Triclinic AgInSnTeSe3 from first principles

AgInSnTeSe3 was built from AgInSnTe4 (I-4; itself a constructed crystal) by replacing 75% of the Te by Se in an ordered pattern.

The geometry is from HSE06 (our DFT code, 420 eV cutoff). Values from r2SCAN (our DFT code) and the machine-learned potential MACE-MPA-0+D3(BJ) follow a separate relaxation.

Computing times, on virtual CPUs of a shared AMD EPYC server
Method | k-points | One run
HSE06 (our DFT code) | 3×3×3 | 2.2 min on 1 CPU
r2SCAN (our DFT code) | 6×6×6 | 4.4 min on 1 CPU
SCAN (VASP) | 6×6×6 | not given
M06-HF (VASP) | 3×3×3 | not given
MACE-MPA-0+D3(BJ) | n/a | under 1 s on 1 CPU
One run is the wall time to compute the 7-atom cell from scratch, at fixed geometry with those k-points, plus any analysis of its bands, orbitals and charges, which differs between methods. Semilocal runs correct the energies, forces and stresses of HSE06 (our DFT code) for a coarse k-mesh, and a single run's time leaves them out.

Spin-orbit coupling is left out of the properties listed below, though the crystal holds Te. The HSE06 k-mesh is coarse, which can put its gap about 0.05 eV off.

The crystal is triclinic, P1 (No. 1), with a = 6.014 Å, b = 6.142 Å, c = 7.120 Å, α = 113.7°, β = 114.0°, γ = 91.0°. Its sites are Ag (0.995, 0.998, 0.993); In (0.757, 0.261, 0.505); Sn (0.503, 0.496, 0.997); Se (0.887, 0.398, 0.254), (0.143, 0.122, 0.733), (0.597, 0.620, 0.731); Te (0.367, 0.856, 0.286).

Band gap (eV): HSE06 gives 1.50, r2SCAN gives 1.01
Formation energy (eV/atom): HSE06 gives −0.440, r2SCAN gives −0.435, MACE-MPA-0+D3(BJ) gives −0.333
Volume per atom (Å³): HSE06 gives 30.69, r2SCAN gives 30.40, MACE-MPA-0+D3(BJ) gives 28.98
Bulk modulus (GPa): MACE-MPA-0+D3(BJ) gives 32

In HSE06 the gap is direct. M06-HF typically makes a semiconductor's gap 4.5 eV too wide. The hybrid M06-HF in the program VASP disagrees on the band gap, giving 6.23 eV. PBEsol in our DFT code disagrees on the band gap, giving 0.40 eV.

At 0 K, HSE06 finds no imaginary vibration at the zone centre. Its HSE06 energy of mixing from AgInSnTe4 and AgInSnSe4 in the I-4 structure is +4 meV/atom.